Relaxed surfaces of LiNRu7 (Amm2)

Miller indices refer to the conventional cell with roughly a = 2.7 Å, b = 35.1 Å, c = 4.7 Å. A slab's termination, or an adsorbate's site, needn't be the most stable one. Unless it was free, the lattice is the bulk crystal's, which may come from another functional.

A (010) slab (2 Li, 2 N and 14 Ru atoms), relaxed in r2SCAN:
18
Lattice="2.7099 0 0 0 4.6761 0 0 0 31.9263" pbc="T T F"
Li 1.355 3.635 7.42
N 0 4.584 8.301
Ru 1.355 0.808 9.465
Ru 0 3.076 9.631
Ru 0 0.015 11.697
Ru 1.355 2.313 11.703
Ru 1.355 0.776 13.817
Ru 0 3.111 13.859
Ru 0 0.003 15.963
Ru 1.355 2.328 15.963
Ru 1.355 0.776 18.109
Ru 0 3.111 18.067
Ru 0 0.015 20.229
Ru 1.355 2.313 20.224
Ru 0 3.076 22.295
Ru 1.355 0.808 22.461
N 0 4.584 23.625
Li 1.355 3.635 24.506
